Relaxed structures from a DFT study of CH3C(CH3)NC adsorbed on Ni/Si-terminated NiSi(111)

They can include metastable forms and reference structures, such as a clean host or a free molecule. Learned potentials proposed many of the starting structures, and made any amorphous part.

A slab (C4H6NNi42Si48), relaxed in rev-vdW-DF2 with the first 51 atoms held:
101
Lattice="12.2077 0 0 -3.6401 9.4845 0 0 0 25" pbc="T T F"
Si 10.925 0.632 6
Si 5.643 3.794 6
Si 0.36 6.955 6
Ni 10.224 2.833 6.214
Ni 4.942 5.995 6.214
Ni -0.341 9.156 6.214
Si 5.426 0.475 6.349
Si 0.144 3.637 6.349
Si 7.069 6.798 6.349
Si 1.746 1.488 6.425
Si 8.671 4.65 6.425
Si 3.389 7.811 6.425
Ni 3.874 2.291 6.56
Ni -1.409 5.453 6.56
Ni 5.516 8.614 6.56
Si 8.455 1.331 6.774
Si 3.172 4.492 6.774
Si -2.11 7.654 6.774
Ni 6.365 2.25 7.511
Ni 1.083 5.412 7.511
Ni 8.008 8.573 7.511
Ni -0.119 1.743 7.78
Ni 6.806 4.905 7.78
Ni 1.523 8.066 7.78
Si 9.998 2.662 8.517
Si 4.716 5.824 8.517
Si -0.567 8.985 8.517
Ni 2.372 1.702 8.731
Ni 9.297 4.863 8.731
Ni 4.015 8.025 8.731
Si 6.102 0.357 8.942
Si 4.499 2.505 8.866
Si 0.82 3.518 8.942
Si -0.783 5.667 8.866
Si 7.745 6.68 8.942
Si 6.142 8.828 8.866
Ni 8.229 1.16 9.077
Ni 2.947 4.321 9.077
Ni -2.336 7.483 9.077
Si 0.603 0.2 9.291
Si 7.528 3.361 9.291
Si 2.246 6.522 9.291
Ni 10.721 1.119 10.028
Ni 5.438 4.28 10.028
Ni 0.156 7.441 10.028
Ni 4.236 0.612 10.296
Ni -1.046 3.773 10.296
Ni 5.879 6.934 10.296
Si 2.147 1.531 11.033
Si 9.072 4.692 11.033
Si 3.789 7.854 11.033
Ni 8.362 6.89 11.233
Ni 6.707 0.558 11.261
Ni 1.411 3.722 11.329
Si 8.854 1.317 11.412
Si 5.197 2.381 11.434
Si 3.572 4.521 11.382
Si -1.717 7.679 11.4
Si -0.121 5.551 11.459
Si 6.821 8.688 11.52
Ni 0.393 0.031 11.62
Ni 7.317 3.163 11.583
Ni 2.024 6.329 11.58
Si -0.342 2.221 11.793
Si 6.611 5.385 11.785
Si 1.324 8.541 11.767
Ni 9.747 3.116 12.527
Ni 4.489 6.299 12.558
Ni -0.813 9.437 12.574
Ni 3.317 2.591 12.725
Ni -2.009 5.767 12.826
Ni 4.92 8.926 12.873
Si 8.176 6.584 13.623
Si 6.493 0.262 13.667
Ni 5.705 2.49 13.682
Ni 0.464 5.671 13.711
Ni 7.368 8.835 13.774
Si 7.833 3.172 13.946
Si 1.606 3.705 13.867
Si 4.236 4.363 13.942
Si 2.607 6.445 13.924
Ni 1.114 8.174 13.939
Ni -0.618 1.876 13.98
Ni 6.427 5.006 13.977
Si -1.072 7.515 13.97
Si 9.431 1.23 14.059
Si -1.074 4.08 14.104
Si -2.693 9.41 14.148
Si 4.093 0.962 14.262
Si 5.835 7.223 14.274
C 1.067 2.156 14.806
N 1.655 1.127 15.412
C 3.027 1.13 15.952
H 3.176 3.326 16.1
H -0.736 8.476 16.434
C 3.321 2.422 16.709
C -0.437 9.426 16.898
H 4.363 2.424 17.06
H 0.616 9.332 17.201
H 2.654 2.496 17.586
H 2.589 0.091 17.802

A slab (C4H6NNi42Si48), relaxed in rev-vdW-DF2 with the first 51 atoms held:
101
Lattice="12.2077 0 0 -3.6401 9.4845 0 0 0 25" pbc="T T F"
Si 10.925 0.632 6
Si 5.643 3.794 6
Si 0.36 6.955 6
Ni 10.224 2.833 6.214
Ni 4.942 5.995 6.214
Ni -0.341 9.156 6.214
Si 5.426 0.475 6.349
Si 0.144 3.637 6.349
Si 7.069 6.798 6.349
Si 1.746 1.488 6.425
Si 8.671 4.65 6.425
Si 3.389 7.811 6.425
Ni 3.874 2.291 6.56
Ni -1.409 5.453 6.56
Ni 5.516 8.614 6.56
Si 8.455 1.331 6.774
Si 3.172 4.492 6.774
Si -2.11 7.654 6.774
Ni 6.365 2.25 7.511
Ni 1.083 5.412 7.511
Ni 8.008 8.573 7.511
Ni -0.119 1.743 7.78
Ni 6.806 4.905 7.78
Ni 1.523 8.066 7.78
Si 9.998 2.662 8.517
Si 4.716 5.824 8.517
Si -0.567 8.985 8.517
Ni 2.372 1.702 8.731
Ni 9.297 4.863 8.731
Ni 4.015 8.025 8.731
Si 6.102 0.357 8.942
Si 4.499 2.505 8.866
Si 0.82 3.518 8.942
Si -0.783 5.667 8.866
Si 7.745 6.68 8.942
Si 6.142 8.828 8.866
Ni 8.229 1.16 9.077
Ni 2.947 4.321 9.077
Ni -2.336 7.483 9.077
Si 0.603 0.2 9.291
Si 7.528 3.361 9.291
Si 2.246 6.522 9.291
Ni 10.721 1.119 10.028
Ni 5.438 4.28 10.028
Ni 0.156 7.441 10.028
Ni 4.236 0.612 10.296
Ni -1.046 3.773 10.296
Ni 5.879 6.934 10.296
Si 2.147 1.531 11.033
Si 9.072 4.692 11.033
Si 3.789 7.854 11.033
Ni 1.444 3.717 11.217
Ni 6.697 0.573 11.302
Ni 8.338 6.893 11.305
Si 8.858 1.372 11.403
Si 3.582 4.527 11.422
Si -1.705 7.652 11.419
Si 6.84 8.725 11.377
Si 5.151 2.387 11.483
Ni 7.305 3.155 11.544
Si -0.11 5.522 11.504
Ni 0.416 0.014 11.575
Ni 2.019 6.329 11.572
Si -0.319 2.232 11.799
Si 6.583 5.362 11.815
Si 1.328 8.534 11.797
Ni -0.762 9.461 12.528
Ni 4.461 6.319 12.591
Ni 9.693 3.101 12.71
Ni 4.976 8.917 12.679
Ni 3.266 2.625 12.854
Ni -2.003 5.746 12.86
Si 1.251 3.474 13.613
Ni 7.482 8.77 13.563
Ni 5.713 2.582 13.706
Ni 0.419 5.711 13.737
Si 8.177 6.526 13.684
Si 6.482 0.346 13.757
Si 0.995 0.069 13.933
Si 7.775 3.518 13.861
Si 2.541 6.436 13.942
Si 9.63 1.067 13.999
Ni -0.473 1.854 13.997
Si 4.13 4.428 14.037
Ni 6.281 5.161 14.044
Si -1.071 7.567 14.019
Ni 1.125 8.233 14.002
Si 5.787 7.392 14.223
Si 4.13 0.963 14.286
Si -1.071 4.079 14.304
C 8.126 0.098 14.605
N 4.793 8.443 15.444
C 4.259 8.221 16.612
H 5.253 6.312 16.774
H 7.237 0.754 16.925
H 2.305 9.03 16.866
C 3.335 9.214 17.227
C 4.565 6.958 17.338
H 3.631 6.4 17.52
H 4.999 7.189 18.324
H 3.334 9.119 18.321

A slab (C4H6NNi42Si48), relaxed in rev-vdW-DF2 with the first 51 atoms held:
101
Lattice="12.2077 0 0 -3.6401 9.4845 0 0 0 25" pbc="T T F"
Si 10.925 0.632 6
Si 5.643 3.794 6
Si 0.36 6.955 6
Ni 10.224 2.833 6.214
Ni 4.942 5.995 6.214
Ni -0.341 9.156 6.214
Si 5.426 0.475 6.349
Si 0.144 3.637 6.349
Si 7.069 6.798 6.349
Si 1.746 1.488 6.425
Si 8.671 4.65 6.425
Si 3.389 7.811 6.425
Ni 3.874 2.291 6.56
Ni -1.409 5.453 6.56
Ni 5.516 8.614 6.56
Si 8.455 1.331 6.774
Si 3.172 4.492 6.774
Si -2.11 7.654 6.774
Ni 6.365 2.25 7.511
Ni 1.083 5.412 7.511
Ni 8.008 8.573 7.511
Ni -0.119 1.743 7.78
Ni 6.806 4.905 7.78
Ni 1.523 8.066 7.78
Si 9.998 2.662 8.517
Si 4.716 5.824 8.517
Si -0.567 8.985 8.517
Ni 2.372 1.702 8.731
Ni 9.297 4.863 8.731
Ni 4.015 8.025 8.731
Si 6.102 0.357 8.942
Si 4.499 2.505 8.866
Si 0.82 3.518 8.942
Si -0.783 5.667 8.866
Si 7.745 6.68 8.942
Si 6.142 8.828 8.866
Ni 8.229 1.16 9.077
Ni 2.947 4.321 9.077
Ni -2.336 7.483 9.077
Si 0.603 0.2 9.291
Si 7.528 3.361 9.291
Si 2.246 6.522 9.291
Ni 10.721 1.119 10.028
Ni 5.438 4.28 10.028
Ni 0.156 7.441 10.028
Ni 4.236 0.612 10.296
Ni -1.046 3.773 10.296
Ni 5.879 6.934 10.296
Si 2.147 1.531 11.033
Si 9.072 4.692 11.033
Si 3.789 7.854 11.033
Ni 1.433 3.708 11.235
Ni 8.373 6.882 11.214
Ni 6.715 0.578 11.261
Si 8.863 1.353 11.412
Si 3.568 4.492 11.408
Si -1.71 7.678 11.421
Si 5.18 2.395 11.451
Si -0.114 5.524 11.478
Si 6.82 8.683 11.473
Ni 0.378 0.009 11.584
Ni 7.313 3.174 11.591
Ni 2.043 6.328 11.595
Si 1.345 8.54 11.727
Si -0.349 2.236 11.799
Si 6.639 5.399 11.794
Ni 4.53 6.267 12.501
Ni 9.75 3.155 12.561
Ni -0.839 9.462 12.605
Ni 3.297 2.59 12.824
Ni 4.945 8.912 12.824
Ni -1.975 5.83 12.904
Si 1.248 3.354 13.633
Si 8.198 6.644 13.643
Si 6.661 0.333 13.701
Ni 5.741 2.502 13.713
Ni 0.525 5.62 13.71
Ni 7.288 8.85 13.735
Si 0.714 0.265 13.933
Ni 1.461 8.064 13.87
Si 9.412 1.238 14.038
Ni -0.652 1.967 14.013
Si 7.866 3.222 13.971
Si 4.281 4.335 14.005
Ni 6.452 5.007 13.979
Si 2.685 6.141 13.983
Si -0.782 7.478 13.962
Si 4.286 0.844 14.094
Si -1.114 4.15 14.274
Si 5.823 7.187 14.264
C -1.413 9.072 14.696
N 3.126 0.411 15.474
C 2.889 0.86 16.673
H 4.71 2.018 16.652
H -2.331 8.947 17.088
H 0.843 1.168 17.182
C 3.846 1.811 17.299
C 1.657 0.455 17.408
H 3.334 2.765 17.513
H 4.197 1.416 18.266
H 1.827 0.473 18.493

A slab (C4H6NNi42Si48), relaxed in rev-vdW-DF2 with the first 51 atoms held:
101
Lattice="12.2077 0 0 -3.6401 9.4845 0 0 0 25" pbc="T T F"
Si 10.925 0.632 6
Si 5.643 3.794 6
Si 0.36 6.955 6
Ni 10.224 2.833 6.214
Ni 4.942 5.995 6.214
Ni -0.341 9.156 6.214
Si 5.426 0.475 6.349
Si 0.144 3.637 6.349
Si 7.069 6.798 6.349
Si 1.746 1.488 6.425
Si 8.671 4.65 6.425
Si 3.389 7.811 6.425
Ni 3.874 2.291 6.56
Ni -1.409 5.453 6.56
Ni 5.516 8.614 6.56
Si 8.455 1.331 6.774
Si 3.172 4.492 6.774
Si -2.11 7.654 6.774
Ni 6.365 2.25 7.511
Ni 1.083 5.412 7.511
Ni 8.008 8.573 7.511
Ni -0.119 1.743 7.78
Ni 6.806 4.905 7.78
Ni 1.523 8.066 7.78
Si 9.998 2.662 8.517
Si 4.716 5.824 8.517
Si -0.567 8.985 8.517
Ni 2.372 1.702 8.731
Ni 9.297 4.863 8.731
Ni 4.015 8.025 8.731
Si 6.102 0.357 8.942
Si 4.499 2.505 8.866
Si 0.82 3.518 8.942
Si -0.783 5.667 8.866
Si 7.745 6.68 8.942
Si 6.142 8.828 8.866
Ni 8.229 1.16 9.077
Ni 2.947 4.321 9.077
Ni -2.336 7.483 9.077
Si 0.603 0.2 9.291
Si 7.528 3.361 9.291
Si 2.246 6.522 9.291
Ni 10.721 1.119 10.028
Ni 5.438 4.28 10.028
Ni 0.156 7.441 10.028
Ni 4.236 0.612 10.296
Ni -1.046 3.773 10.296
Ni 5.879 6.934 10.296
Si 2.147 1.531 11.033
Si 9.072 4.692 11.033
Si 3.789 7.854 11.033
Ni 1.444 3.713 11.191
Ni 8.36 6.889 11.232
Ni 6.711 0.567 11.27
Si 8.858 1.345 11.426
Si 3.575 4.52 11.392
Si -1.71 7.672 11.407
Si 5.164 2.381 11.46
Si -0.107 5.527 11.482
Si 6.806 8.697 11.479
Ni 0.385 0.039 11.621
Ni 7.3 3.169 11.575
Ni 2.019 6.333 11.582
Si -0.336 2.234 11.842
Si 6.603 5.388 11.787
Si 1.328 8.548 11.778
Ni 9.768 3.135 12.54
Ni 4.485 6.305 12.537
Ni -0.788 9.454 12.572
Ni 3.274 2.64 12.794
Ni -2.001 5.75 12.829
Ni 4.911 8.952 12.875
Si 1.302 3.566 13.56
Si 8.171 6.566 13.615
Si 6.481 0.29 13.678
Ni 5.698 2.509 13.689
Ni 0.439 5.704 13.732
Ni 7.336 8.822 13.693
Si 7.839 3.179 13.928
Si 2.586 6.389 13.947
Si 9.512 1.258 14.05
Si 4.206 4.402 13.992
Ni 6.413 5.011 13.977
Si -1.045 7.503 13.984
Ni 1.138 8.188 13.956
Si -2.703 9.294 13.96
Ni -0.473 1.933 14.118
Si 5.814 7.221 14.248
Si 4.068 0.984 14.315
Si -1.107 4.098 14.254
C 1.084 1.353 15.1
N 1.937 1.776 15.908
C 3.272 1.225 16.152
H -1.111 8.656 16.425
H 4.115 3.22 16.475
C -0.466 9.39 16.929
C 4.094 2.232 16.957
H 5.132 1.884 17.068
H 0.53 8.94 17.055
H 2.749 0.107 17.926
H 3.653 2.351 17.96
